Relaxed structures from a DFT study of interstitial O in amorphous In-Ga-Zn oxide (In:Ga:Zn = 1:3:6)

They can include metastable forms and reference structures, such as a clean host or a free molecule. Learned potentials proposed many of the starting structures, and made any amorphous part.

A periodic cell (Ga21In7O85Zn42), relaxed in r2SCAN:
155
Lattice="12.3828 0 0 0 12.3828 0 0 0 12.3828" pbc="T T T"
Zn 0.271 3.869 0.172
O 10.681 3.904 0.254
O 0.273 1.976 0.356
O 3.82 2.982 0.514
O 2.967 5.501 0.645
O 0.709 7.57 0.606
O 11.722 9.921 0.72
Ga 5.084 1.701 0.791
Ga 1.129 9.377 0.781
Ga 7.727 10.119 0.759
Zn 10.499 8.451 0.907
Zn 11.26 11.792 0.907
O 6.875 2.128 1.043
O 9.877 6.68 1.004
O 2.467 0.054 1.136
Zn 4.671 6.107 1.246
Ga 5.408 8.758 1.191
O 9.967 0.783 1.283
Zn 7.467 3.924 1.319
Zn 8.059 0.561 1.397
Ga 1.191 1.237 1.716
O 7.19 8.363 1.734
Zn 2.453 4.156 1.97
O 0.33 4.922 1.988
Zn 8.215 6.526 2.014
Zn 10.785 4.337 2.142
O 6.225 5.27 2.104
Ga 0.405 6.741 2.215
O 7.805 11.187 2.248
O 1.963 9.724 2.321
O 4.798 10.186 2.42
O 12.338 0.072 2.488
O 4.759 1.168 2.548
O 4.672 7.595 2.54
Zn 3.747 11.789 2.495
O 8.874 4.429 2.598
O 1.833 2.534 2.926
O 11.451 7.769 3.077
Zn 10.637 0.902 3.199
Zn 3.278 8.715 3.377
Zn 1.094 11.152 3.352
Zn 6.472 1.558 3.498
O 1.69 7.148 3.492
Zn 6.372 10.745 3.456
O 8.42 1.535 3.613
O 10.987 2.888 3.604
O 3.604 4.544 3.565
Zn 3.7 2.341 3.748
Ga 5.457 4.807 3.705
Zn 6.43 7.768 3.679
O 8.346 7.045 3.932
Ga 9.141 3.191 3.968
O 2.641 12.033 4.109
Ga 10.12 7.436 4.289
Zn 0.432 3.012 4.351
O 5.738 3.144 4.402
Zn 2.286 5.657 4.503
Zn 0.562 8.4 4.485
O 6.42 12.316 4.636
O 10.178 12.091 4.667
O 0.257 10.231 4.777
O 6.022 6.074 4.946
O 6.511 9.317 4.861
Zn 8.321 12.329 5.042
O 10.331 5.95 5.34
O 3.219 8.991 5.328
O 9.994 8.988 5.347
Ga 10.974 10.633 5.322
O 0.603 1.476 5.541
O 8.49 3.778 5.517
Ga 2.213 0.602 5.572
O 3.783 1.64 5.639
O 1.08 4.467 5.585
In 8.1 5.806 5.771
Zn 4.903 9.588 5.907
Zn 8.132 9.344 5.977
Zn 5.287 0.325 6.118
Zn 5.09 3.043 6.246
O 2.93 6.276 6.237
O 0.278 7.72 6.335
Zn 4.827 6.168 6.426
In 11.885 5.618 6.691
O 8.378 11.191 6.724
O 7.902 7.615 6.989
In 2.247 8.15 7.022
Zn 8.008 2.916 7.149
O 6.335 1.797 7.155
Zn 12.258 2.082 7.175
Ga 2.385 4.657 7.179
Zn 11.034 8.557 7.206
O 11.232 10.523 7.187
O 5.205 11.048 7.156
O 2.194 12.344 7.34
O 4.349 4.42 7.353
O 5.087 7.912 7.426
O 7.487 4.885 7.707
O 11.386 3.71 7.813
Zn 0.599 11.172 7.771
Zn 9.966 12.055 7.88
O 9.277 1.67 7.974
O 10.61 6.815 8.032
O 1.788 3.015 8.098
Zn 7.015 11.045 8.087
O 1.148 5.674 8.179
O 1.968 9.832 8.33
O 11.941 0.474 8.362
O 3.988 7.861 8.448
Ga 6.748 7.865 8.386
Zn 3.701 11.234 8.361
Ga 2.517 1.416 8.547
Zn 8.928 5.905 8.67
O 4.203 0.916 8.816
Zn 5.756 4.654 8.9
Ga 5.892 1.51 8.955
Ga 10.132 2.8 9.132
O 7.217 9.42 9.186
In 0.402 4.232 9.484
O 6.126 6.61 9.577
O 9.333 11.308 9.574
O 6.704 12.335 9.619
Zn 11.541 7.25 9.673
O 6.3 3.021 9.835
O 9.389 4.356 9.811
O 11.19 9.067 9.813
O 1.777 0.806 10.149
Zn 2.663 9.313 10.118
Ga 12.316 0.854 10.165
O 11.651 2.572 10.232
In 9.089 9.28 10.189
O 4.266 5 10.302
O 4.085 10.788 10.28
Ga 4.404 6.855 10.417
O 8.805 7.103 10.367
Ga 8.451 0.158 10.549
O 2.72 7.507 10.681
O 9.108 1.838 10.825
Zn 7.865 3.394 10.829
O 11.94 5.838 10.793
Zn 11.967 10.289 11.003
O 1.603 4.285 11.197
Ga 5.799 11.406 11.175
O 11.556 12.112 11.337
Zn 7.093 6.652 11.369
O 1.579 10.212 11.542
In 2.833 12.051 11.543
In 9.899 5.543 11.609
Ga 3.397 4.213 11.658
Zn 1.487 6.372 11.658
O 4.804 0.398 11.921
O 7.798 4.936 12.042
O 7.588 11.876 12.017
O 5.332 7.234 12.105
O 9.172 9.477 12.248
O 6.046 9.89 12.228
Zn 10.592 1.99 12.271

A periodic cell (Ga21In7O85Zn42), relaxed in HSE06:
155
Lattice="12.3828 0 0 0 12.3828 0 0 0 12.3828" pbc="T T T"
Zn 0.262 3.866 0.152
O 10.676 3.901 0.248
O 0.271 1.977 0.36
O 3.82 2.982 0.513
O 2.979 5.499 0.636
O 0.718 7.57 0.612
O 11.719 9.919 0.727
Ga 5.069 1.695 0.806
Ga 1.123 9.375 0.784
Ga 7.718 10.119 0.754
Zn 10.477 8.462 0.883
Zn 11.276 11.805 0.907
O 9.863 6.691 0.976
O 2.457 0.057 1.128
O 6.854 2.119 1.095
Zn 4.679 6.12 1.245
Ga 5.415 8.77 1.202
O 9.966 0.785 1.284
Zn 7.461 3.923 1.315
Zn 8.064 0.553 1.379
Ga 1.191 1.242 1.717
O 7.192 8.368 1.738
Zn 2.46 4.163 1.973
O 0.339 4.919 1.971
Zn 8.233 6.511 2.025
Zn 10.798 4.302 2.138
O 6.223 5.265 2.11
Ga 0.408 6.732 2.211
O 7.805 11.185 2.234
O 1.962 9.731 2.313
O 4.8 10.194 2.414
O 12.338 0.082 2.488
O 4.674 7.606 2.534
Zn 3.728 11.787 2.502
O 4.744 1.159 2.553
O 8.882 4.423 2.589
O 1.833 2.534 2.926
O 11.445 7.723 3.09
Zn 10.625 0.903 3.201
Zn 3.271 8.716 3.37
Zn 6.377 10.748 3.447
Zn 1.084 11.151 3.355
Zn 6.473 1.564 3.494
O 1.687 7.143 3.485
O 8.428 1.546 3.634
O 10.985 2.893 3.615
O 3.602 4.558 3.564
Zn 3.701 2.341 3.748
Ga 5.453 4.807 3.705
Zn 6.436 7.768 3.674
O 8.351 7.03 3.939
Ga 9.14 3.201 3.971
O 2.624 12.031 4.121
Ga 10.118 7.417 4.304
Zn 0.438 3.009 4.358
O 5.718 3.145 4.395
Zn 2.285 5.664 4.515
Zn 0.54 8.378 4.479
O 6.424 12.319 4.626
O 10.174 12.074 4.659
O 0.233 10.21 4.753
O 6.02 6.067 4.946
O 6.518 9.318 4.852
Zn 8.322 12.338 5.049
O 3.234 8.989 5.325
O 9.998 8.976 5.347
Ga 10.968 10.625 5.318
O 10.327 5.951 5.373
O 8.473 3.794 5.508
Ga 2.214 0.607 5.579
O 0.612 1.486 5.555
O 3.783 1.633 5.636
O 1.076 4.474 5.595
In 8.091 5.809 5.779
Zn 4.919 9.586 5.91
Zn 8.135 9.337 5.973
Zn 5.298 0.325 6.111
Zn 5.079 3.035 6.245
O 2.921 6.28 6.248
O 0.297 7.713 6.338
Zn 4.816 6.171 6.419
In 11.89 5.618 6.702
O 8.377 11.185 6.723
O 7.899 7.608 6.989
In 2.26 8.167 7.004
Zn 8.011 2.925 7.146
O 6.334 1.802 7.155
Zn 12.272 2.083 7.194
Ga 2.377 4.66 7.185
Zn 11.048 8.551 7.184
O 11.24 10.523 7.177
O 5.207 11.052 7.157
O 4.34 4.422 7.346
O 2.196 12.354 7.346
O 5.09 7.914 7.42
O 7.494 4.895 7.708
O 11.397 3.716 7.821
Zn 0.604 11.174 7.773
Zn 9.97 12.048 7.885
O 9.291 1.685 7.968
O 10.623 6.819 8.031
O 1.792 3.015 8.11
Zn 7.02 11.042 8.096
O 1.141 5.662 8.184
O 1.971 9.829 8.325
O 11.949 0.473 8.376
O 4.004 7.884 8.398
Ga 6.745 7.859 8.381
Zn 3.709 11.246 8.366
Ga 2.514 1.417 8.559
Zn 8.942 5.905 8.671
O 4.201 0.928 8.818
Ga 5.889 1.51 8.95
Zn 5.745 4.652 8.898
Ga 10.147 2.803 9.128
O 7.233 9.405 9.174
In 0.401 4.239 9.489
O 6.113 6.617 9.572
O 9.313 11.306 9.57
O 6.694 12.339 9.622
Zn 11.527 7.249 9.678
O 6.306 3.019 9.818
O 9.402 4.353 9.811
O 11.175 9.066 9.842
Zn 2.66 9.32 10.118
O 1.781 0.8 10.159
Ga 12.323 0.858 10.173
O 11.662 2.573 10.225
In 9.085 9.278 10.185
O 4.276 4.998 10.321
O 4.078 10.801 10.29
Ga 4.413 6.847 10.443
O 8.811 7.099 10.363
Ga 8.442 0.158 10.544
O 2.739 7.511 10.671
O 9.107 1.831 10.82
Zn 7.875 3.397 10.802
O 11.934 5.834 10.795
Zn 11.964 10.289 11.021
O 1.605 4.292 11.191
Ga 5.791 11.417 11.186
O 11.556 12.117 11.335
Zn 7.1 6.64 11.357
In 2.83 12.048 11.549
In 9.898 5.535 11.608
O 1.578 10.21 11.55
Ga 3.392 4.209 11.66
Zn 1.508 6.381 11.662
O 4.793 0.399 11.931
O 7.804 4.924 12.035
O 7.576 11.882 12.008
O 5.346 7.238 12.106
O 9.153 9.487 12.232
O 6.04 9.896 12.23
Zn 10.588 1.987 12.267

A periodic cell (Ga21In7O85Zn42, charge -1, net moment 1 μB), relaxed in r2SCAN:
155
Lattice="12.3828 0 0 0 12.3828 0 0 0 12.3828" pbc="T T T"
Zn 0.253 3.855 0.214
O 10.665 3.901 0.255
O 0.262 1.964 0.356
O 3.829 2.97 0.507
O 0.597 7.562 0.64
O 2.946 5.476 0.7
Ga 1.139 9.349 0.728
O 11.731 9.93 0.691
Ga 7.747 10.097 0.745
Ga 5.084 1.687 0.781
Zn 10.535 8.432 0.885
Zn 11.265 11.795 0.888
O 9.888 6.662 1.011
O 2.465 0.047 1.107
O 6.872 2.116 1.069
Zn 4.661 6.107 1.246
Ga 5.425 8.735 1.181
O 9.965 0.781 1.266
Zn 7.457 3.928 1.293
Zn 8.061 0.545 1.36
Ga 1.192 1.223 1.709
O 7.207 8.356 1.741
Zn 2.439 4.151 2.007
O 0.304 4.93 2.022
Zn 8.226 6.543 2.023
Zn 10.756 4.373 2.14
O 6.21 5.251 2.089
O 7.819 11.18 2.222
Ga 0.382 6.752 2.272
O 1.986 9.713 2.263
O 4.811 10.18 2.408
O 12.331 0.064 2.475
O 4.755 1.154 2.537
O 4.685 7.592 2.548
Zn 3.747 11.775 2.468
O 8.851 4.429 2.594
O 1.826 2.526 2.92
O 11.455 7.796 3.111
Zn 10.627 0.902 3.186
Zn 1.092 11.12 3.304
Zn 3.299 8.738 3.368
Zn 6.393 10.736 3.442
Zn 6.489 1.55 3.465
O 1.702 7.147 3.507
O 8.438 1.53 3.616
O 10.983 2.893 3.587
O 3.61 4.523 3.591
Zn 3.707 2.33 3.733
Ga 5.468 4.791 3.701
Zn 6.439 7.754 3.698
O 8.371 7.042 3.947
Ga 9.14 3.191 3.965
O 2.614 12.058 4.059
Zn 0.42 3.039 4.343
Ga 10.143 7.44 4.321
O 5.758 3.126 4.388
Zn 2.314 5.665 4.524
Zn 0.663 8.41 4.577
O 10.175 12.073 4.647
O 6.428 12.317 4.611
O 6.571 9.328 4.835
O 0.26 10.236 4.752
O 6.041 6.051 4.93
Zn 8.322 12.314 5.04
O 3.18 9.037 5.309
Ga 10.981 10.624 5.312
O 10.368 5.943 5.351
O 10.016 8.981 5.385
Ga 2.204 0.611 5.538
O 0.598 1.494 5.519
O 8.51 3.783 5.519
O 3.783 1.64 5.617
O 1.091 4.476 5.591
In 8.107 5.808 5.782
Zn 4.94 9.52 5.906
Zn 8.15 9.304 6.015
Zn 5.28 0.319 6.086
Zn 5.094 3.047 6.228
O 2.947 6.278 6.254
O 0.358 7.749 6.412
Zn 4.861 6.22 6.455
In 11.923 5.647 6.71
O 8.38 11.186 6.722
O 6.327 1.793 7.142
Zn 7.991 2.928 7.15
O 7.998 7.578 7.074
In 2.379 8.156 7.098
O 5.193 11.062 7.127
Zn 12.281 2.097 7.164
Ga 2.41 4.662 7.194
O 5.173 7.984 7.167
Zn 11.092 8.579 7.249
O 11.249 10.55 7.177
O 4.359 4.416 7.346
O 2.191 12.372 7.305
O 7.47 4.867 7.7
O 11.404 3.714 7.812
Zn 0.612 11.197 7.752
Zn 9.963 12.059 7.867
O 9.271 1.679 7.966
O 10.644 6.818 8.041
O 1.797 3.013 8.102
Zn 6.988 11.049 8.062
O 1.173 5.656 8.209
O 11.942 0.495 8.349
Ga 6.612 7.906 8.295
O 1.99 9.901 8.328
Zn 3.7 11.207 8.35
Ga 2.519 1.408 8.535
Zn 8.893 5.974 8.638
O 4.197 0.9 8.829
Ga 5.879 1.516 8.941
Zn 5.727 4.693 8.905
O 3.638 7.835 8.895
Ga 10.139 2.828 9.098
O 7.188 9.419 9.152
In 0.412 4.223 9.498
O 6.084 6.636 9.544
O 9.332 11.305 9.56
O 6.704 12.347 9.602
Zn 11.52 7.25 9.701
O 6.262 3.036 9.823
O 9.381 4.379 9.776
O 11.17 9.073 9.78
O 1.771 0.807 10.141
Zn 2.679 9.235 10.101
Ga 12.312 0.862 10.153
O 11.635 2.577 10.233
In 9.052 9.271 10.157
O 4.22 5.027 10.325
O 4.107 10.777 10.281
O 8.815 7.098 10.374
Ga 8.446 0.164 10.521
Ga 4.336 6.886 10.451
O 9.088 1.847 10.815
Zn 7.857 3.409 10.769
O 11.93 5.831 10.804
Zn 11.95 10.296 10.974
O 2.721 7.579 11.116
O 1.581 4.274 11.235
Ga 5.801 11.388 11.159
Zn 7.073 6.644 11.307
O 11.536 12.121 11.314
O 1.562 10.207 11.489
In 2.838 12.026 11.514
In 9.878 5.536 11.6
Ga 3.381 4.222 11.685
Zn 1.406 6.334 11.731
O 4.812 0.377 11.922
O 7.783 4.926 12.012
O 7.596 11.863 11.991
O 5.357 7.22 12.12
Zn 10.575 1.991 12.249
O 9.183 9.451 12.224
O 6.065 9.875 12.222

A periodic cell (Ga21In7O85Zn42, charge -1, net moment 1 μB), relaxed in HSE06:
155
Lattice="12.3828 0 0 0 12.3828 0 0 0 12.3828" pbc="T T T"
Zn 0.245 3.854 0.185
O 10.66 3.899 0.248
O 0.26 1.967 0.363
O 3.829 2.97 0.503
O 0.614 7.569 0.644
O 2.956 5.474 0.687
Ga 1.13 9.355 0.743
O 11.724 9.931 0.705
Ga 7.733 10.101 0.741
Ga 5.072 1.685 0.794
Zn 10.509 8.447 0.855
Zn 11.278 11.81 0.893
O 9.88 6.677 0.987
O 2.457 0.054 1.105
O 6.856 2.112 1.102
Zn 4.666 6.12 1.241
Ga 5.429 8.745 1.185
Zn 8.063 0.542 1.346
O 9.963 0.786 1.272
Zn 7.449 3.93 1.296
Ga 1.192 1.231 1.713
O 7.207 8.36 1.738
Zn 2.444 4.159 2.006
O 0.314 4.925 1.998
Zn 8.244 6.538 2.029
Zn 10.771 4.33 2.135
O 6.202 5.247 2.097
O 7.815 11.18 2.211
Ga 0.385 6.74 2.259
O 1.979 9.724 2.268
O 4.81 10.187 2.398
O 12.332 0.076 2.479
O 4.745 1.15 2.542
O 4.686 7.603 2.54
Zn 3.731 11.777 2.478
O 8.862 4.423 2.586
O 1.826 2.527 2.921
O 11.455 7.744 3.133
Zn 10.616 0.903 3.193
Zn 1.083 11.127 3.319
Zn 3.291 8.738 3.364
Zn 6.393 10.737 3.434
Zn 6.487 1.559 3.471
O 1.699 7.141 3.495
O 8.442 1.542 3.636
O 10.98 2.898 3.603
O 3.604 4.535 3.588
Zn 3.71 2.334 3.735
Ga 5.459 4.797 3.705
Zn 6.439 7.754 3.693
Ga 9.137 3.203 3.968
O 8.37 7.028 3.951
O 2.603 12.057 4.077
Ga 10.135 7.418 4.336
Zn 0.427 3.032 4.352
O 5.735 3.132 4.385
Zn 2.308 5.672 4.531
Zn 0.614 8.384 4.549
O 10.173 12.061 4.645
O 6.431 12.319 4.605
O 0.237 10.215 4.735
O 6.574 9.328 4.825
O 6.033 6.049 4.934
Zn 8.323 12.321 5.046
O 3.203 9.034 5.309
Ga 10.974 10.618 5.312
O 10.356 5.942 5.384
O 10.018 8.971 5.38
Ga 2.208 0.618 5.549
O 0.608 1.502 5.537
O 8.487 3.797 5.509
O 3.784 1.635 5.619
O 1.085 4.482 5.601
In 8.09 5.81 5.789
Zn 4.959 9.515 5.924
Zn 8.149 9.3 6.005
Zn 5.293 0.321 6.083
Zn 5.082 3.045 6.233
O 2.936 6.283 6.257
O 0.36 7.737 6.398
Zn 4.846 6.24 6.455
In 11.921 5.641 6.718
O 8.382 11.18 6.722
O 6.326 1.801 7.144
Zn 7.997 2.936 7.148
O 7.998 7.572 7.066
In 2.369 8.171 7.059
O 5.202 11.07 7.133
Zn 12.293 2.096 7.186
Ga 2.402 4.67 7.198
O 5.178 7.989 7.191
Zn 11.093 8.565 7.218
O 11.257 10.543 7.171
O 4.348 4.425 7.341
O 2.193 12.381 7.316
O 7.48 4.877 7.703
O 11.411 3.719 7.821
Zn 0.62 11.193 7.752
Zn 9.967 12.05 7.876
O 9.284 1.694 7.965
O 10.655 6.821 8.042
O 1.799 3.014 8.113
Zn 6.997 11.043 8.075
O 1.16 5.647 8.208
Ga 6.624 7.896 8.293
O 2.004 9.888 8.315
Zn 3.707 11.225 8.349
O 11.95 0.489 8.363
Ga 2.516 1.411 8.55
Zn 8.906 5.97 8.645
O 4.195 0.917 8.832
O 3.636 7.772 8.842
Ga 5.879 1.516 8.937
Zn 5.722 4.689 8.903
Ga 10.151 2.831 9.101
O 7.212 9.403 9.143
In 0.409 4.232 9.501
O 6.085 6.637 9.546
O 9.315 11.305 9.561
O 6.696 12.35 9.607
Zn 11.512 7.249 9.703
O 6.277 3.033 9.808
O 9.393 4.375 9.781
O 11.159 9.07 9.82
Zn 2.683 9.259 10.102
O 1.775 0.799 10.151
Ga 12.318 0.865 10.16
O 11.648 2.578 10.226
In 9.054 9.269 10.156
O 4.239 5.021 10.342
O 4.097 10.791 10.287
O 8.825 7.095 10.376
Ga 8.438 0.164 10.52
Ga 4.344 6.875 10.455
O 9.089 1.839 10.813
Zn 7.867 3.409 10.758
O 11.927 5.829 10.808
O 2.724 7.576 11.048
Zn 11.949 10.299 11
O 1.585 4.278 11.223
Ga 5.793 11.401 11.171
Zn 7.076 6.634 11.303
O 11.536 12.128 11.317
O 1.561 10.214 11.512
In 2.833 12.027 11.526
In 9.879 5.531 11.601
Ga 3.378 4.218 11.684
Zn 1.43 6.348 11.731
O 4.799 0.379 11.932
O 7.79 4.919 12.012
O 7.584 11.872 11.986
O 5.359 7.23 12.116
Zn 10.573 1.987 12.249
O 9.162 9.467 12.21
O 6.058 9.884 12.222

A periodic cell (Ga21In7O85Zn42, charge -2), relaxed in r2SCAN:
155
Lattice="12.3828 0 0 0 12.3828 0 0 0 12.3828" pbc="T T T"
Zn 0.268 3.862 0.127
O 10.684 3.952 0.193
O 0.27 1.962 0.291
Zn 10.558 8.512 0.511
O 3.776 2.984 0.627
O 2.947 5.519 0.626
O 0.745 7.585 0.572
Ga 1.072 9.422 0.737
Ga 5.061 1.703 0.851
O 9.95 6.732 0.904
Ga 7.673 10.204 0.901
Zn 11.235 11.746 0.856
O 2.485 0.071 1.087
O 11.725 9.935 1.074
O 9.97 0.791 1.213
O 6.837 2.182 1.153
Ga 5.433 8.76 1.239
Zn 7.474 3.997 1.31
Zn 4.631 6.081 1.317
Zn 8.062 0.642 1.402
Ga 1.195 1.238 1.667
O 7.21 8.389 1.822
O 0.358 4.909 1.924
Zn 2.438 4.158 1.985
Zn 8.391 6.706 2.004
Zn 10.797 4.376 2.088
O 6.15 5.197 2.115
Ga 0.429 6.732 2.16
O 2.055 9.797 2.201
O 7.75 11.315 2.328
O 12.329 0.117 2.447
O 4.835 10.193 2.463
Zn 3.701 11.74 2.479
O 4.745 1.114 2.585
O 8.908 4.484 2.574
O 4.697 7.589 2.552
O 1.808 2.521 2.911
Zn 10.633 0.924 3.138
O 11.501 7.549 3.198
Zn 3.285 8.746 3.286
Zn 1.055 11.134 3.251
O 1.757 7.156 3.405
Zn 6.489 1.576 3.489
O 8.453 1.575 3.576
O 10.996 2.922 3.565
O 3.573 4.529 3.577
Zn 6.349 10.774 3.551
Ga 5.427 4.768 3.729
Zn 6.454 7.746 3.716
Zn 3.652 2.263 3.763
Ga 9.155 3.234 3.942
O 8.381 7.009 3.954
O 2.562 12.086 4.053
Zn 0.426 2.999 4.354
O 5.684 3.105 4.423
Ga 10.144 7.385 4.384
Zn 0.55 8.353 4.413
Zn 2.266 5.673 4.476
O 10.171 12.06 4.556
O 0.253 10.186 4.671
O 6.451 12.372 4.673
O 6.021 6.045 4.945
O 6.633 9.311 4.867
Zn 8.348 12.316 5.02
O 3.322 9.095 5.167
Ga 10.984 10.623 5.24
O 10.038 8.974 5.347
O 0.574 1.474 5.543
O 8.44 3.775 5.484
O 10.293 5.924 5.483
Ga 2.158 0.544 5.586
O 1.088 4.471 5.569
O 3.737 1.604 5.673
In 8.062 5.797 5.804
Zn 5.016 9.512 5.946
Zn 8.217 9.301 6.046
Zn 5.278 0.342 6.136
O 2.966 6.256 6.196
Zn 5.056 3.026 6.264
O 0.404 7.713 6.28
Zn 4.87 6.228 6.481
In 11.919 5.672 6.749
O 8.468 11.193 6.718
In 2.434 8.19 6.8
Zn 8.017 2.928 7.147
Ga 2.398 4.612 7.138
O 7.914 7.579 7.099
O 11.279 10.631 7.08
O 5.351 11.06 7.115
O 6.348 1.827 7.152
Zn 12.295 2.034 7.221
O 4.977 7.988 7.286
Zn 11.34 8.675 7.294
O 2.123 12.282 7.341
O 4.346 4.423 7.367
O 7.477 4.882 7.729
O 11.431 3.709 7.801
O 9.316 1.685 7.943
Zn 0.668 11.029 7.867
Zn 10.034 12.053 7.89
O 1.821 2.955 8.084
O 10.72 6.956 8.107
O 2.61 9.743 8.128
Zn 7.112 11.071 8.078
O 1.213 5.636 8.158
Ga 6.516 7.958 8.292
O 11.959 0.469 8.435
Ga 2.528 1.324 8.525
Zn 3.971 11.121 8.45
Zn 8.946 6.061 8.609
O 4.245 0.864 8.723
Ga 5.915 1.509 8.947
Zn 5.754 4.678 8.904
O 0.224 9.307 9.028
Ga 10.172 2.826 9.094
O 7.152 9.431 9.173
In 0.429 4.234 9.465
O 5.931 6.7 9.541
O 9.38 11.229 9.594
O 6.784 12.37 9.593
O 9.419 4.404 9.734
Zn 11.788 7.493 9.665
O 6.313 3.028 9.818
Zn 2.128 9.138 9.892
O 1.832 0.783 10.171
Ga 12.369 0.871 10.229
O 11.67 2.584 10.23
In 8.924 9.22 10.314
O 4.362 4.941 10.444
O 8.651 7.063 10.352
O 4.252 10.812 10.353
Ga 8.5 0.136 10.542
O 2.701 7.412 10.499
Ga 4.381 6.79 10.62
Zn 11.912 10.282 10.632
O 12.002 5.872 10.7
O 9.137 1.84 10.78
Zn 7.912 3.42 10.753
O 10.892 8.669 10.886
O 1.629 4.237 11.175
Ga 5.835 11.462 11.221
Zn 7.029 6.57 11.323
O 11.608 12.022 11.303
In 9.947 5.616 11.501
O 1.584 10.176 11.492
In 2.887 11.942 11.522
Zn 1.458 6.359 11.615
Ga 3.385 4.158 11.715
O 4.819 0.482 11.911
O 7.817 4.913 12.003
O 7.57 11.97 12.025
Zn 10.579 2.034 12.243
O 5.348 7.227 12.186
O 9.043 9.624 12.333
O 6.048 9.945 12.327

A periodic cell (Ga21In7O85Zn42, charge -2), relaxed in HSE06:
155
Lattice="12.3828 0 0 0 12.3828 0 0 0 12.3828" pbc="T T T"
Zn 0.262 3.856 0.12
O 10.682 3.952 0.192
O 0.271 1.958 0.29
Zn 10.562 8.525 0.475
O 3.768 2.983 0.619
O 2.95 5.516 0.62
O 0.748 7.587 0.585
Ga 1.076 9.421 0.742
Ga 5.054 1.711 0.861
O 9.956 6.744 0.874
Ga 7.67 10.211 0.885
Zn 11.256 11.765 0.85
O 11.73 9.941 1.048
O 2.474 0.065 1.082
O 9.97 0.796 1.216
O 6.827 2.18 1.175
Ga 5.441 8.769 1.244
Zn 7.47 4.005 1.313
Zn 4.635 6.095 1.307
Zn 8.065 0.642 1.401
Ga 1.197 1.239 1.666
O 7.212 8.396 1.826
O 0.363 4.906 1.915
Zn 2.453 4.154 1.988
Zn 8.43 6.757 2.001
Zn 10.803 4.353 2.089
O 6.114 5.163 2.111
Ga 0.429 6.724 2.163
O 2.047 9.796 2.206
O 7.753 11.309 2.314
O 12.332 0.122 2.444
O 4.701 7.598 2.542
O 4.833 10.196 2.455
Zn 3.691 11.742 2.485
O 4.732 1.113 2.584
O 8.915 4.473 2.571
O 1.807 2.516 2.912
Zn 10.63 0.924 3.138
O 11.49 7.511 3.206
Zn 3.289 8.751 3.284
Zn 1.048 11.136 3.257
O 1.747 7.152 3.408
Zn 6.48 1.579 3.494
Zn 6.357 10.763 3.538
O 8.447 1.579 3.585
O 10.994 2.921 3.576
O 3.559 4.538 3.586
Ga 5.41 4.756 3.728
Zn 6.456 7.736 3.716
Zn 3.644 2.245 3.773
Ga 9.152 3.234 3.939
O 8.39 6.996 3.954
O 2.551 12.082 4.065
Zn 0.431 2.992 4.361
O 5.653 3.098 4.426
Ga 10.144 7.371 4.405
Zn 0.53 8.345 4.405
Zn 2.264 5.682 4.494
O 10.164 12.051 4.544
O 0.229 10.176 4.656
O 6.447 12.365 4.659
O 6.022 6.028 4.935
O 6.634 9.304 4.859
Zn 8.344 12.319 5.016
O 3.336 9.086 5.166
Ga 10.968 10.618 5.23
O 10.037 8.97 5.337
O 8.433 3.78 5.473
O 10.291 5.924 5.513
Ga 2.155 0.533 5.6
O 0.586 1.48 5.561
O 1.083 4.476 5.585
O 3.731 1.581 5.681
In 8.055 5.79 5.8
Zn 8.218 9.293 6.036
Zn 5.028 9.499 5.963
Zn 5.293 0.331 6.134
O 2.957 6.262 6.215
Zn 5.035 3.007 6.271
O 0.415 7.715 6.279
Zn 4.864 6.219 6.467
O 8.453 11.192 6.711
In 11.923 5.679 6.76
In 2.434 8.198 6.782
Zn 8.011 2.937 7.142
Ga 2.389 4.613 7.146
O 7.936 7.562 7.094
O 11.254 10.646 7.066
O 5.358 11.059 7.121
O 6.344 1.825 7.153
Zn 12.312 2.054 7.235
O 5.026 7.965 7.268
Zn 11.373 8.692 7.296
O 4.331 4.418 7.36
O 2.111 12.265 7.354
O 7.48 4.889 7.721
O 11.437 3.726 7.814
O 9.321 1.705 7.94
Zn 0.609 11.086 7.888
Zn 10.006 12.061 7.885
O 1.819 2.947 8.092
O 10.744 6.972 8.105
O 2.696 9.671 8.145
Zn 7.112 11.064 8.091
O 1.205 5.627 8.164
Ga 6.54 7.932 8.287
O 11.955 0.487 8.447
Ga 2.522 1.315 8.531
Zn 3.98 11.108 8.457
Zn 8.96 6.069 8.604
O 4.237 0.87 8.722
Ga 5.907 1.506 8.944
Zn 5.744 4.673 8.899
O 0.253 9.36 9.014
Ga 10.18 2.835 9.091
O 7.174 9.408 9.157
In 0.423 4.249 9.474
O 5.933 6.692 9.541
O 9.352 11.236 9.586
O 6.773 12.375 9.601
O 9.425 4.406 9.732
Zn 11.781 7.499 9.669
O 6.316 3.025 9.801
Zn 2.151 9.138 9.897
O 1.829 0.774 10.175
Ga 12.371 0.887 10.239
O 11.674 2.595 10.227
O 8.667 7.065 10.347
In 8.926 9.224 10.302
O 4.249 10.836 10.37
Ga 8.488 0.142 10.54
O 4.365 4.94 10.456
O 2.714 7.408 10.515
Ga 4.389 6.785 10.627
Zn 11.948 10.291 10.648
Zn 7.913 3.421 10.737
O 12 5.878 10.707
O 9.135 1.837 10.777
O 10.892 8.7 10.854
O 1.625 4.238 11.173
Ga 5.827 11.476 11.237
Zn 7.039 6.563 11.309
O 11.604 12.036 11.295
In 9.944 5.606 11.499
O 1.593 10.175 11.499
In 2.887 11.95 11.527
Zn 1.47 6.363 11.629
Ga 3.376 4.16 11.713
O 4.813 0.49 11.927
O 7.823 4.907 11.997
O 7.568 11.97 12.021
Zn 10.57 2.035 12.241
O 5.36 7.233 12.18
O 9.017 9.6 12.312
O 6.043 9.953 12.33
